Relaxed structures from a DFT study of these cases:
- W (Im-3m)
- pseudomorphic W on Rh(111)

They can include metastable forms and reference structures, such as a clean host or a free molecule. Learned potentials proposed many of the starting structures, and made any amorphous part.

Whole layers (Rh8W, net moment 0.3 μB), relaxed in r2SCAN+rVV10 with the first 2 atoms held:
9
Lattice="2.6787 0 0 1.3393 2.3198 0 0 0 37.3" pbc="T T F"
Rh 1.339 0.773 2
Rh 2.679 1.547 4.187
Rh 0.002 0 6.351
Rh 1.342 0.774 8.55
Rh 2.682 1.547 10.739
Rh 0.003 0 12.916
Rh 1.342 0.773 15.094
Rh 2.683 1.547 17.379
W 0.005 0 19.537

Whole layers (Rh8W, net moment 0.3 μB), relaxed in r2SCAN+rVV10 with the first 2 atoms held:
9
Lattice="2.6787 0 0 1.3393 2.3198 0 0 0 37.3" pbc="T T F"
Rh 1.339 0.773 2
Rh 2.679 1.547 4.187
Rh 0 0 6.352
Rh 1.339 0.773 8.552
Rh 2.679 1.547 10.741
Rh 0 0 12.921
Rh 1.339 0.773 15.101
Rh 2.679 1.547 17.364
W 1.339 0.773 19.509

Whole layers (Rh8W), relaxed in PBEsol with the first 2 atoms held:
9
Lattice="2.673 0 0 1.3365 2.3149 0 0 0 37.2213" pbc="T T F"
Rh 1.337 0.772 1.996
Rh 2.673 1.543 4.178
Rh 0 0 6.34
Rh 1.337 0.772 8.533
Rh 2.673 1.543 10.716
Rh 0 0 12.893
Rh 1.337 0.772 15.068
Rh 2.673 1.543 17.321
W 1.336 0.772 19.467

Whole layers (Rh8W), relaxed in rev-vdW-DF2 with the first 2 atoms held:
9
Lattice="2.6953 0 0 1.3476 2.3342 0 0 0 37.5313" pbc="T T F"
Rh 1.348 0.778 2.012
Rh 2.695 1.556 4.213
Rh 0 0 6.392
Rh 1.348 0.778 8.604
Rh 2.695 1.556 10.805
Rh 0 0 13
Rh 1.348 0.778 15.193
Rh 2.695 1.556 17.467
W 1.348 0.778 19.623

Whole layers (Rh8W), relaxed in RPBE with the first 2 atoms held:
9
Lattice="2.725 0 0 1.3625 2.36 0 0 0 37.946" pbc="T T F"
Rh 1.363 0.787 2.035
Rh 2.725 1.573 4.26
Rh 0 0 6.46
Rh 1.363 0.787 8.697
Rh 2.725 1.573 10.922
Rh 0 0 13.141
Rh 1.363 0.787 15.357
Rh 2.725 1.573 17.667
W 1.363 0.787 19.829

Whole layers (Rh8W2, net moment 0.4 μB), relaxed in r2SCAN+rVV10 with the first 2 atoms held:
10
Lattice="2.6787 0 0 1.3393 2.3198 0 0 0 37.3" pbc="T T F"
Rh 1.339 0.773 2
Rh 2.679 1.547 4.187
Rh 1.339 2.319 6.354
Rh 1.339 0.772 8.551
Rh 2.679 1.546 10.74
Rh 1.34 2.319 12.92
Rh 1.34 0.772 15.107
Rh 2.682 1.546 17.351
W 1.346 0.775 19.522
W 2.554 1.472 21.975

Whole layers (Rh8W2, net moment 0.4 μB), relaxed in r2SCAN+rVV10 with the first 2 atoms held:
10
Lattice="2.6787 0 0 1.3393 2.3198 0 0 0 37.3" pbc="T T F"
Rh 1.339 0.773 2
Rh 2.679 1.547 4.187
Rh 0 0 6.354
Rh 1.34 0.773 8.551
Rh 2.679 1.547 10.74
Rh 0 0.001 12.92
Rh 1.339 0.775 15.107
Rh 2.679 1.549 17.348
W 1.346 0.772 19.532
W 2.586 0.297 21.98

Whole layers (Rh8W2), relaxed in PBEsol with the first 2 atoms held:
10
Lattice="2.673 0 0 1.3365 2.3149 0 0 0 37.2213" pbc="T T F"
Rh 1.337 0.772 1.996
Rh 2.673 1.543 4.178
Rh 1.337 2.314 6.34
Rh 1.337 0.769 8.532
Rh 2.675 1.54 10.716
Rh 1.339 2.311 12.893
Rh 1.339 0.768 15.076
Rh 2.677 1.539 17.31
W 1.341 0.768 19.479
W 2.663 1.527 21.928

Whole layers (Rh8W2), relaxed in rev-vdW-DF2 with the first 2 atoms held:
10
Lattice="2.6953 0 0 1.3476 2.3342 0 0 0 37.5313" pbc="T T F"
Rh 1.348 0.778 2.012
Rh 2.695 1.556 4.213
Rh 0 0 6.393
Rh 1.347 0.777 8.603
Rh 2.695 1.555 10.805
Rh 1.348 2.334 13
Rh 1.348 0.777 15.201
Rh 2.697 1.556 17.456
W 1.352 0.779 19.636
W 2.587 1.491 22.092

Whole layers (Rh8W2), relaxed in RPBE with the first 2 atoms held:
10
Lattice="2.725 0 0 1.3625 2.36 0 0 0 37.946" pbc="T T F"
Rh 1.363 0.787 2.035
Rh 2.725 1.573 4.26
Rh 1.363 2.358 6.461
Rh 1.363 0.784 8.697
Rh 2.726 1.57 10.924
Rh 1.365 2.356 13.143
Rh 1.365 0.783 15.367
Rh 2.73 1.57 17.656
W 1.371 0.786 19.845
W 2.598 1.493 22.315

Whole layers (Rh8W3, net moment 0.3 μB), relaxed in r2SCAN+rVV10 with the first 2 atoms held:
11
Lattice="2.6787 0 0 1.3393 2.3198 0 0 0 37.3" pbc="T T F"
Rh 1.339 0.773 2
Rh 2.679 1.547 4.187
Rh 2.678 0 6.354
Rh 1.338 0.773 8.551
Rh 2.676 1.547 10.74
Rh 2.675 0 12.92
Rh 1.335 0.772 15.106
Rh 2.678 1.557 17.356
W 1.345 0.798 19.529
W 2.633 1.209 22.008
W 0.996 0.044 24.427

Whole layers (Rh8W3, net moment 0.3 μB), relaxed in r2SCAN+rVV10 with the first 2 atoms held:
11
Lattice="2.6787 0 0 1.3393 2.3198 0 0 0 37.3" pbc="T T F"
Rh 1.339 0.773 2
Rh 2.679 1.547 4.187
Rh 2.678 0 6.354
Rh 1.338 0.773 8.552
Rh 2.678 1.546 10.741
Rh 2.677 0 12.92
Rh 1.336 0.774 15.107
Rh 2.686 1.544 17.357
W 1.362 0.77 19.529
W 2.356 1.682 22.008
W 0.525 0.843 24.426

Whole layers (Rh8W3), relaxed in PBEsol with the first 2 atoms held:
11
Lattice="2.673 0 0 1.3365 2.3149 0 0 0 37.2213" pbc="T T F"
Rh 1.337 0.772 1.996
Rh 2.673 1.543 4.178
Rh 0.001 0.001 6.34
Rh 1.338 0.773 8.532
Rh 2.675 1.546 10.716
Rh 0.002 0.003 12.893
Rh 1.338 0.773 15.074
Rh 2.677 1.554 17.315
W 1.345 0.794 19.485
W 2.632 1.241 21.96
W 1.022 0.104 24.376

Whole layers (Rh8W3), relaxed in rev-vdW-DF2 with the first 2 atoms held:
11
Lattice="2.6953 0 0 1.3476 2.3342 0 0 0 37.5313" pbc="T T F"
Rh 1.348 0.778 2.012
Rh 2.695 1.556 4.213
Rh 0 0 6.392
Rh 1.348 0.778 8.603
Rh 2.696 1.557 10.805
Rh 0.001 0.001 12.999
Rh 1.348 0.777 15.198
Rh 2.699 1.566 17.461
W 1.358 0.801 19.64
W 2.646 1.238 22.126
W 0.983 0.056 24.547

Whole layers (Rh8W3), relaxed in RPBE with the first 2 atoms held:
11
Lattice="2.725 0 0 1.3625 2.36 0 0 0 37.946" pbc="T T F"
Rh 1.363 0.787 2.035
Rh 2.725 1.573 4.26
Rh 0 0 6.461
Rh 1.362 0.786 8.697
Rh 2.725 1.574 10.924
Rh 4.087 2.36 13.141
Rh 1.361 0.784 15.364
Rh 2.727 1.582 17.661
W 1.371 0.807 19.852
W 2.677 1.243 22.355
W 0.958 0.032 24.782

Whole layers (Rh8W, net moment 0.4 μB), relaxed in r2SCAN+rVV10 with the first 2 atoms held:
9
Lattice="2.6787 0 0 1.3393 2.3198 0 0 0 37.3" pbc="T T F"
Rh 1.339 0.773 2
Rh 2.679 1.547 4.187
Rh 0 0 6.353
Rh 1.34 0.773 8.554
Rh 2.679 1.546 10.733
Rh 1.34 2.319 12.913
Rh 1.34 0.772 15.17
W 2.68 1.545 17.408
Rh 1.34 2.318 19.55

Whole layers (Rh8W, net moment 0.4 μB), relaxed in r2SCAN+rVV10 with the first 2 atoms held:
9
Lattice="2.6787 0 0 1.3393 2.3198 0 0 0 37.3" pbc="T T F"
Rh 1.339 0.773 2
Rh 2.679 1.547 4.187
Rh 0 0 6.353
Rh 1.34 0.773 8.553
Rh 2.679 1.546 10.732
Rh 0 0 12.908
Rh 1.339 0.773 15.181
W 2.679 1.546 17.387
Rh 1.339 0.773 19.504

Whole layers (Rh8W), relaxed in PBEsol with the first 2 atoms held:
9
Lattice="2.673 0 0 1.3365 2.3149 0 0 0 37.2213" pbc="T T F"
Rh 1.337 0.772 1.996
Rh 2.673 1.543 4.178
Rh 0 0 6.341
Rh 1.337 0.772 8.535
Rh 2.673 1.543 10.711
Rh 0 0 12.883
Rh 1.336 0.772 15.146
W 2.673 1.543 17.352
Rh 1.336 0.772 19.464

Whole layers (Rh8W), relaxed in rev-vdW-DF2 with the first 2 atoms held:
9
Lattice="2.6953 0 0 1.3476 2.3342 0 0 0 37.5313" pbc="T T F"
Rh 1.348 0.778 2.012
Rh 2.695 1.556 4.213
Rh 0 0 6.394
Rh 1.347 0.778 8.607
Rh 2.695 1.556 10.8
Rh 2.695 0 12.991
Rh 1.347 0.778 15.276
W 2.695 1.556 17.491
Rh 1.347 0.778 19.617

Whole layers (Rh8W), relaxed in RPBE with the first 2 atoms held:
9
Lattice="2.725 0 0 1.3625 2.36 0 0 0 37.946" pbc="T T F"
Rh 1.363 0.787 2.035
Rh 2.725 1.573 4.26
Rh 1.363 2.359 6.461
Rh 1.364 0.786 8.7
Rh 2.728 1.572 10.917
Rh 1.364 2.359 13.13
Rh 1.364 0.785 15.45
W 2.726 1.572 17.676
Rh 1.364 0.785 19.814
